Relaxed structures from a DFT study of Ga on Si's site at the coherent twin boundary on (111) in SiC (F-43m)

They can include metastable forms and reference structures, such as a clean host or a free molecule. Learned potentials proposed many of the starting structures, and made any amorphous part.

A guest at one site (C168GaSi167, charge -1), relaxed in r2SCAN:
336
Lattice="9.2414 -5.3355 0 0 10.671 0 0 0 35.2273" pbc="T T T"
C 4.621 -2.668 1.875
C 7.702 -2.668 1.875
C 0.001 0 1.876
C 3.081 0 1.876
C 6.162 0 1.876
C 1.541 2.667 1.876
C 4.621 2.667 1.876
C 7.702 2.667 1.875
C 0.001 5.335 1.875
C 3.081 5.335 1.876
C 6.161 5.335 1.875
C 1.541 8.003 1.875
Si 6.162 -3.557 2.507
Si 1.541 -0.889 2.509
Si 4.621 -0.889 2.509
Si 7.702 -0.89 2.508
Si 0.001 1.778 2.509
Si 3.081 1.778 2.509
Si 6.162 1.778 2.509
Si 1.541 4.446 2.509
Si 4.621 4.446 2.509
Si 7.702 4.446 2.508
Si 0.001 7.114 2.507
Si 3.081 7.114 2.508
C 6.162 -3.557 4.386
C 1.541 -0.889 4.39
C 4.621 -0.889 4.39
C 7.702 -0.89 4.389
C 0.001 1.778 4.39
C 3.081 1.778 4.39
C 6.162 1.778 4.39
C 1.541 4.446 4.39
C 4.621 4.446 4.39
C 7.701 4.446 4.389
C 0.001 7.114 4.386
C 3.081 7.114 4.389
Si 7.701 -4.446 5.022
Si 3.081 -1.778 5.024
Si 6.162 -1.78 5.022
Si 1.541 0.889 5.025
Si 4.621 0.889 5.025
Si 7.703 0.889 5.022
Si 0.001 3.557 5.024
Si 3.081 3.557 5.025
Si 6.161 3.557 5.024
Si 1.54 6.225 5.022
Si 4.622 6.225 5.022
Si 0 8.891 5.022
C 3.081 -1.778 6.903
C 6.163 -1.781 6.899
C 1.54 0.888 6.904
C 4.622 0.888 6.904
C 7.704 0.889 6.899
C 0.001 3.556 6.903
C 3.081 3.558 6.904
C 6.161 3.556 6.903
C 1.539 6.227 6.899
C 4.623 6.227 6.899
C 7.699 6.225 6.899
C -0.001 8.89 6.899
Si 4.622 -2.666 7.543
Si 7.703 -2.669 7.543
Si 3.081 0.001 7.548
Si 6.166 -0.003 7.538
Si 1.542 2.667 7.548
Si 4.62 2.667 7.548
Si 7.701 2.666 7.543
Si 0.002 5.335 7.543
Si 3.081 5.341 7.538
Si 6.16 5.335 7.543
Si 9.237 5.333 7.538
Si 1.54 8.005 7.543
C 4.623 -2.664 9.429
C 7.704 -2.671 9.429
C 3.081 0.002 9.431
C 6.173 -0.007 9.414
C 1.542 2.667 9.431
C 4.619 2.667 9.431
C 7.699 2.664 9.429
C 0.005 5.335 9.429
C 3.081 5.348 9.414
C 6.157 5.335 9.429
C 9.231 5.329 9.414
C 1.539 8.007 9.429
Si 3.081 -1.773 10.063
Si 6.166 -1.779 10.061
Si 1.527 0.881 10.067
Si 4.635 0.881 10.067
Si 7.704 0.885 10.061
Si 0.006 3.554 10.063
Si 3.081 3.572 10.067
Si 6.156 3.554 10.063
Si 9.237 3.557 10.061
Si 1.543 6.229 10.061
Si 4.619 6.229 10.061
Si 7.699 6.22 10.061
C 3.081 -1.773 11.946
C 6.174 -1.791 11.946
C 1.452 0.838 11.909
C 4.71 0.838 11.909
C 7.719 0.884 11.946
C 9.229 3.545 11.946
C 0.005 3.554 11.946
C 6.156 3.554 11.946
C 3.081 3.66 11.909
C 1.536 6.242 11.946
C 4.626 6.242 11.946
C 7.685 6.22 11.946
Si 6.161 -3.557 12.57
Si 9.238 -3.572 12.563
Si 4.635 -0.885 12.563
Si 7.708 -0.893 12.569
Ga 3.081 1.778 12.575
Si 6.165 1.764 12.563
Si 7.695 4.442 12.569
Si 1.551 4.456 12.563
Si 4.61 4.456 12.563
Si 0 7.114 12.57
Si 3.081 7.122 12.569
Si 1.527 9.786 12.563
C 6.161 -3.557 14.464
C 1.541 -0.889 14.462
C 4.62 -0.889 14.462
C 7.702 -0.89 14.463
C 0.001 1.779 14.462
C 6.16 1.779 14.462
C 1.541 4.445 14.462
C 4.621 4.445 14.462
C 7.701 4.446 14.463
C 0 7.114 14.464
C 3.081 7.115 14.463
C 3.081 1.778 14.576
Si 4.621 -2.664 15.084
Si 7.705 -2.669 15.084
Si 0.003 0.001 15.082
Si 3.081 0.01 15.099
Si 6.159 0.001 15.082
Si 1.549 2.663 15.099
Si 4.612 2.663 15.099
Si 7.698 2.666 15.084
Si 0.003 5.333 15.084
Si 3.081 5.332 15.082
Si 6.158 5.333 15.084
Si 1.541 8.007 15.084
C 7.701 -2.667 16.981
C 0.001 0 16.98
C 3.081 -0.012 16.998
C 6.161 0 16.98
C 9.24 0 16.981
C 1.53 2.673 16.998
C 4.631 2.673 16.998
C 7.702 2.669 16.981
C 3.081 5.334 16.98
C 6.163 5.335 16.981
C 1.541 8.002 16.981
C 4.62 8.002 16.981
Si 7.702 -4.446 17.6
Si 6.16 -1.778 17.6
Si 9.239 -1.777 17.609
Si 1.542 0.89 17.605
Si 4.62 0.89 17.605
Si 7.701 0.89 17.6
Si 3.081 3.555 17.605
Si 6.164 3.558 17.609
Si 1.54 6.223 17.6
Si 4.621 6.223 17.6
Si 0.002 8.893 17.6
Si 3.081 8.889 17.609
C 7.702 -4.446 19.497
C 6.16 -1.779 19.497
C 9.238 -1.777 19.503
C 1.54 0.889 19.501
C 4.622 0.889 19.501
C 7.701 0.89 19.497
C 3.081 3.558 19.501
C 6.165 3.559 19.503
C 1.54 6.224 19.497
C 4.621 6.224 19.497
C 0.001 8.892 19.497
C 3.081 8.888 19.503
Si 6.161 -3.557 20.117
Si 1.541 -0.89 20.12
Si 4.62 -0.89 20.12
Si 7.699 -0.888 20.12
Si 0 1.779 20.12
Si 3.081 1.778 20.12
Si 6.162 1.779 20.12
Si 1.54 4.446 20.12
Si 4.622 4.446 20.12
Si 7.704 4.447 20.12
Si 0 7.114 20.117
Si 3.081 7.111 20.12
C 6.161 -3.557 22.012
C 1.541 -0.89 22.014
C 4.621 -0.89 22.014
C 7.7 -0.889 22.014
C 0 1.778 22.014
C 3.081 1.778 22.014
C 6.162 1.778 22.014
C 1.54 4.446 22.014
C 4.622 4.446 22.014
C 7.703 4.447 22.014
C 0 7.114 22.012
C 3.081 7.112 22.014
Si 4.621 -2.669 22.635
Si 7.701 -2.668 22.635
Si 0.001 0 22.636
Si 3.081 -0.001 22.635
Si 6.161 0 22.636
Si 1.541 2.667 22.635
Si 4.621 2.667 22.635
Si 7.702 2.668 22.635
Si 0 5.335 22.635
Si 3.081 5.334 22.636
Si 6.162 5.335 22.635
Si 1.541 8.002 22.635
C 4.621 -2.668 24.526
C 7.701 -2.668 24.526
C 0.001 0 24.527
C 3.081 0 24.526
C 6.161 0 24.527
C 1.541 2.667 24.526
C 4.621 2.667 24.526
C 7.702 2.668 24.526
C 0 5.335 24.526
C 3.081 5.335 24.527
C 6.162 5.335 24.526
C 1.541 8.003 24.526
Si 7.702 -4.447 25.155
Si 3.081 -1.779 25.155
Si 6.161 -1.779 25.155
Si 1.541 0.889 25.155
Si 4.621 0.889 25.155
Si 7.702 0.889 25.155
Si 0 3.557 25.155
Si 3.081 3.556 25.155
Si 6.162 3.557 25.155
Si 1.541 6.224 25.155
Si 4.621 6.224 25.155
Si 0.001 8.892 25.155
C 7.702 -4.447 27.05
C 3.081 -1.779 27.05
C 6.162 -1.779 27.05
C 1.541 0.889 27.05
C 4.621 0.889 27.05
C 7.702 0.889 27.05
C 0.001 3.557 27.05
C 3.081 3.557 27.05
C 6.162 3.557 27.05
C 1.541 6.224 27.05
C 4.621 6.224 27.05
C 0.001 8.892 27.05
Si 4.621 -2.668 27.674
Si 7.702 -2.668 27.674
Si 0.001 0 27.674
Si 3.081 0 27.674
Si 6.162 0 27.674
Si 1.541 2.667 27.674
Si 4.621 2.667 27.674
Si 7.702 2.667 27.674
Si 0.001 5.335 27.674
Si 3.081 5.335 27.674
Si 6.162 5.335 27.674
Si 1.541 8.003 27.674
C 4.621 -2.668 29.561
C 7.702 -2.668 29.561
C 0.001 0 29.561
C 3.081 0 29.561
C 6.162 0 29.561
C 1.541 2.667 29.561
C 4.621 2.667 29.561
C 7.702 2.667 29.561
C 0.001 5.335 29.561
C 3.081 5.335 29.561
C 6.162 5.335 29.561
C 1.541 8.003 29.561
Si 6.162 -3.557 30.189
Si 1.541 -0.89 30.189
Si 4.622 -0.89 30.189
Si 7.702 -0.89 30.189
Si 0.001 1.778 30.189
Si 3.081 1.778 30.189
Si 6.162 1.778 30.189
Si 1.541 4.446 30.189
Si 4.621 4.446 30.189
Si 7.702 4.446 30.189
Si 0.001 7.114 30.189
Si 3.081 7.114 30.189
C 6.162 -3.557 32.075
C 1.541 -0.89 32.075
C 4.622 -0.89 32.075
C 7.702 -0.89 32.075
C 0.001 1.778 32.075
C 3.081 1.778 32.075
C 6.162 1.778 32.075
C 1.541 4.446 32.075
C 4.621 4.446 32.075
C 7.702 4.446 32.075
C 0.001 7.114 32.075
C 3.081 7.114 32.075
Si 7.702 -4.447 32.705
Si 3.081 -1.779 32.705
Si 6.162 -1.779 32.705
Si 1.541 0.889 32.705
Si 4.622 0.889 32.705
Si 7.702 0.889 32.705
Si 0.001 3.557 32.705
Si 3.081 3.557 32.705
Si 6.162 3.557 32.705
Si 1.541 6.225 32.705
Si 4.621 6.225 32.705
Si 0.001 8.892 32.705
C 7.702 -4.447 34.589
C 3.081 -1.779 34.589
C 6.162 -1.779 34.589
C 1.541 0.889 34.589
C 4.622 0.889 34.589
C 7.702 0.889 34.589
C 0.001 3.557 34.589
C 3.081 3.557 34.589
C 6.162 3.557 34.589
C 1.541 6.225 34.589
C 4.621 6.225 34.589
C 0.001 8.892 34.589
Si 4.621 -2.668 35.22
Si 7.702 -2.668 35.22
Si 0.001 0 35.22
Si 3.081 0 35.221
Si 6.162 0 35.22
Si 1.541 2.667 35.221
Si 4.621 2.667 35.221
Si 7.702 2.668 35.22
Si 0.001 5.335 35.22
Si 3.081 5.335 35.22
Si 6.162 5.335 35.22
Si 1.541 8.003 35.22

A guest at one site (C168GaSi167, charge -1), relaxed in r2SCAN:
336
Lattice="9.2414 -5.3355 0 0 10.671 0 0 0 35.2273" pbc="T T T"
C 4.622 -2.668 1.877
C 7.702 -2.668 1.877
C 0.001 0 1.877
C 3.081 0 1.877
C 6.162 0 1.877
C 1.541 2.668 1.877
C 4.621 2.667 1.877
C 7.702 2.668 1.877
C 0.001 5.335 1.877
C 3.081 5.335 1.877
C 6.162 5.335 1.877
C 1.541 8.003 1.877
Si 6.162 -3.557 2.508
Si 1.541 -0.889 2.508
Si 4.621 -0.89 2.508
Si 7.702 -0.889 2.508
Si 0.001 1.778 2.508
Si 3.081 1.778 2.508
Si 6.162 1.778 2.508
Si 1.541 4.446 2.508
Si 4.621 4.446 2.508
Si 7.702 4.446 2.508
Si 0.001 7.114 2.508
Si 3.081 7.114 2.508
C 6.162 -3.557 4.391
C 1.541 -0.889 4.391
C 4.621 -0.89 4.39
C 7.702 -0.889 4.39
C 0.001 1.778 4.391
C 3.081 1.778 4.391
C 6.161 1.778 4.39
C 1.541 4.446 4.39
C 4.621 4.446 4.39
C 7.702 4.446 4.391
C 0.001 7.114 4.391
C 3.081 7.114 4.39
Si 7.702 -4.446 5.024
Si 3.081 -1.779 5.023
Si 6.162 -1.778 5.023
Si 1.541 0.889 5.024
Si 4.621 0.889 5.023
Si 7.702 0.889 5.023
Si 0.001 3.557 5.023
Si 3.081 3.557 5.023
Si 6.161 3.557 5.023
Si 1.541 6.225 5.023
Si 4.621 6.224 5.023
Si 0.001 8.893 5.024
C 7.702 -4.447 6.904
C 3.082 -1.779 6.904
C 6.162 -1.778 6.903
C 1.541 0.889 6.904
C 4.621 0.888 6.903
C 7.701 0.89 6.903
C 0.001 3.558 6.904
C 3.08 3.557 6.903
C 6.161 3.557 6.904
C 1.541 6.225 6.903
C 4.621 6.224 6.903
C 0.001 8.893 6.904
Si 4.623 -2.669 7.541
Si 7.702 -2.668 7.543
Si 0.001 0 7.545
Si 3.081 0 7.543
Si 6.162 0 7.543
Si 1.541 2.667 7.543
Si 4.619 2.667 7.541
Si 7.702 2.668 7.543
Si 0.001 5.338 7.541
Si 3.081 5.335 7.543
Si 6.162 5.335 7.543
Si 1.541 8.003 7.543
C 4.625 -2.67 9.424
C 7.703 -2.668 9.428
C 0.001 0 9.429
C 3.08 -0.001 9.428
C 6.161 0 9.429
C 1.54 2.668 9.428
C 4.617 2.665 9.424
C 7.701 2.669 9.428
C 0.001 5.34 9.424
C 3.081 5.335 9.429
C 6.162 5.334 9.428
C 1.541 8.004 9.428
Si 7.703 -4.447 10.067
Si 3.086 -1.782 10.058
Si 6.164 -1.78 10.063
Si 1.54 0.888 10.067
Si 4.619 0.888 10.063
Si 7.702 0.892 10.063
Si 0.001 3.563 10.058
Si 3.079 3.556 10.063
Si 6.156 3.554 10.058
Si 1.541 6.227 10.063
Si 4.623 6.223 10.063
Si 0.001 8.894 10.067
C 7.703 -4.447 11.944
C 3.092 -1.785 11.927
C 6.165 -1.78 11.942
C 1.539 0.888 11.944
C 4.618 0.886 11.942
C 7.701 0.893 11.942
C 0 3.569 11.927
C 3.077 3.556 11.942
C 6.151 3.551 11.927
C 1.542 6.229 11.942
C 4.624 6.222 11.942
C 0 8.894 11.944
Si 6.167 -3.56 12.579
Si 1.554 -0.897 12.581
Si 4.624 -0.894 12.576
Si 7.704 -0.885 12.576
Si 0 1.794 12.581
Si 3.076 1.775 12.579
Si 6.156 1.778 12.576
Si 4.619 4.442 12.576
Si 7.688 4.438 12.581
Si 1.538 4.45 12.576
Si 0 7.12 12.579
Si 3.086 7.114 12.576
C 1.63 -0.941 14.424
C 0 1.881 14.424
C 7.612 4.395 14.424
C 6.166 -3.56 14.461
C 4.638 -0.894 14.461
C 7.697 -0.872 14.461
C 3.076 1.775 14.461
C 6.149 1.766 14.461
C 4.604 4.441 14.461
C 1.545 4.463 14.461
C 0 7.12 14.461
C 3.093 7.102 14.461
Si 4.628 -2.672 15.085
Si 7.712 -2.658 15.078
Ga 0 0 15.089
Si 3.084 -0.015 15.078
Si 6.161 0 15.085
Si 1.53 2.678 15.078
Si 4.614 2.664 15.085
Si 7.687 2.672 15.078
Si 0 5.343 15.085
Si 3.081 5.335 15.085
Si 6.158 5.321 15.078
Si 1.555 8.007 15.078
C 4.622 -2.668 16.978
C 7.702 -2.669 16.977
C 3.08 0 16.977
C 6.161 0 16.979
C 1.54 2.666 16.977
C 4.621 2.667 16.978
C 7.702 2.668 16.977
C 0 5.336 16.978
C 3.081 5.335 16.979
C 6.163 5.335 16.977
C 1.54 8.004 16.977
C 0 0 17.091
Si 7.71 -4.452 17.614
Si 3.078 -1.777 17.598
Si 6.164 -1.781 17.599
Si 1.532 0.884 17.614
Si 4.618 0.888 17.599
Si 7.702 0.893 17.599
Si 0 3.554 17.598
Si 3.078 3.555 17.599
Si 6.164 3.558 17.598
Si 1.54 6.228 17.599
Si 4.625 6.223 17.599
Si 0 8.902 17.614
C 7.692 -4.441 19.513
C 3.08 -1.778 19.495
C 6.16 -1.779 19.496
C 1.551 0.895 19.513
C 4.622 0.89 19.496
C 7.702 0.888 19.496
C 0 3.556 19.495
C 3.082 3.557 19.496
C 6.162 3.557 19.495
C 1.54 6.223 19.496
C 4.62 6.226 19.496
C 0 8.881 19.513
Si 6.159 -3.556 20.124
Si 1.539 -0.889 20.12
Si 4.62 -0.889 20.115
Si 7.701 -0.891 20.115
Si 0 1.777 20.12
Si 3.084 1.78 20.124
Si 6.163 1.779 20.115
Si 1.541 4.445 20.115
Si 4.622 4.447 20.115
Si 7.703 4.447 20.12
Si 0 7.111 20.124
Si 3.08 7.114 20.115
C 6.158 -3.555 22.018
C 1.541 -0.89 22.016
C 4.621 -0.889 22.012
C 7.701 -0.89 22.012
C 0.001 1.779 22.016
C 3.085 1.78 22.018
C 6.162 1.778 22.012
C 1.541 4.445 22.012
C 4.622 4.447 22.012
C 7.701 4.446 22.016
C 0.001 7.109 22.018
C 3.08 7.114 22.012
Si 4.619 -2.667 22.635
Si 7.701 -2.668 22.635
Si 0.001 0 22.635
Si 3.081 0.001 22.635
Si 6.161 0 22.632
Si 1.542 2.667 22.635
Si 4.623 2.669 22.635
Si 7.702 2.667 22.635
Si 0.001 5.333 22.635
Si 3.081 5.335 22.632
Si 6.161 5.336 22.635
Si 1.54 8.002 22.635
C 4.62 -2.667 24.528
C 7.701 -2.668 24.528
C 0.001 0 24.528
C 3.081 0 24.528
C 6.162 0 24.526
C 1.541 2.668 24.528
C 4.623 2.668 24.528
C 7.702 2.667 24.528
C 0.001 5.334 24.528
C 3.081 5.335 24.526
C 6.161 5.335 24.528
C 1.541 8.003 24.528
Si 7.702 -4.446 25.155
Si 3.08 -1.778 25.155
Si 6.161 -1.779 25.154
Si 1.541 0.889 25.155
Si 4.622 0.889 25.154
Si 7.702 0.888 25.154
Si 0.001 3.556 25.155
Si 3.082 3.557 25.154
Si 6.162 3.557 25.155
Si 1.541 6.224 25.154
Si 4.621 6.225 25.154
Si 0.001 8.892 25.155
C 7.702 -4.447 27.051
C 3.081 -1.779 27.052
C 6.161 -1.779 27.051
C 1.541 0.889 27.051
C 4.622 0.889 27.051
C 7.702 0.889 27.051
C 0.001 3.556 27.052
C 3.081 3.557 27.051
C 6.162 3.557 27.052
C 1.541 6.224 27.051
C 4.621 6.225 27.051
C 0.001 8.892 27.051
Si 4.621 -2.668 27.673
Si 7.702 -2.668 27.673
Si 0.001 0 27.673
Si 3.081 0 27.673
Si 6.162 0 27.673
Si 1.541 2.667 27.673
Si 4.622 2.668 27.673
Si 7.702 2.667 27.673
Si 0.001 5.335 27.673
Si 3.081 5.335 27.673
Si 6.162 5.335 27.673
Si 1.541 8.003 27.673
C 4.621 -2.668 29.562
C 7.702 -2.668 29.562
C 0.001 0 29.562
C 3.081 0 29.562
C 6.162 0 29.562
C 1.541 2.667 29.562
C 4.621 2.667 29.562
C 7.702 2.667 29.562
C 0.001 5.335 29.562
C 3.081 5.335 29.562
C 6.162 5.335 29.562
C 1.541 8.003 29.562
Si 6.162 -3.557 30.189
Si 1.541 -0.89 30.189
Si 4.621 -0.89 30.189
Si 7.702 -0.89 30.189
Si 0.001 1.778 30.189
Si 3.081 1.778 30.189
Si 6.162 1.778 30.189
Si 1.541 4.446 30.189
Si 4.621 4.446 30.189
Si 7.702 4.446 30.189
Si 0.001 7.114 30.189
Si 3.081 7.114 30.189
C 6.162 -3.557 32.077
C 1.541 -0.89 32.077
C 4.621 -0.89 32.077
C 7.702 -0.89 32.077
C 0.001 1.778 32.077
C 3.081 1.778 32.077
C 6.162 1.778 32.077
C 1.541 4.446 32.077
C 4.621 4.446 32.077
C 7.702 4.446 32.077
C 0.001 7.114 32.077
C 3.081 7.114 32.077
Si 7.702 -4.447 32.704
Si 3.081 -1.779 32.704
Si 6.162 -1.779 32.704
Si 1.541 0.889 32.704
Si 4.621 0.889 32.704
Si 7.702 0.889 32.704
Si 0.001 3.557 32.704
Si 3.081 3.557 32.704
Si 6.162 3.557 32.704
Si 1.541 6.225 32.704
Si 4.621 6.224 32.704
Si 0.001 8.892 32.704
C 7.702 -4.446 34.59
C 3.081 -1.779 34.59
C 6.162 -1.779 34.59
C 1.541 0.889 34.59
C 4.621 0.889 34.59
C 7.702 0.889 34.59
C 0.001 3.557 34.59
C 3.081 3.557 34.59
C 6.162 3.557 34.59
C 1.541 6.225 34.59
C 4.621 6.225 34.59
C 0.001 8.892 34.59
Si 4.622 -2.668 35.22
Si 7.702 -2.668 35.22
Si 0.001 0 35.22
Si 3.081 0 35.22
Si 6.162 0 35.22
Si 1.541 2.668 35.22
Si 4.621 2.668 35.22
Si 7.702 2.668 35.22
Si 0.001 5.335 35.22
Si 3.081 5.335 35.22
Si 6.162 5.335 35.22
Si 1.541 8.003 35.22
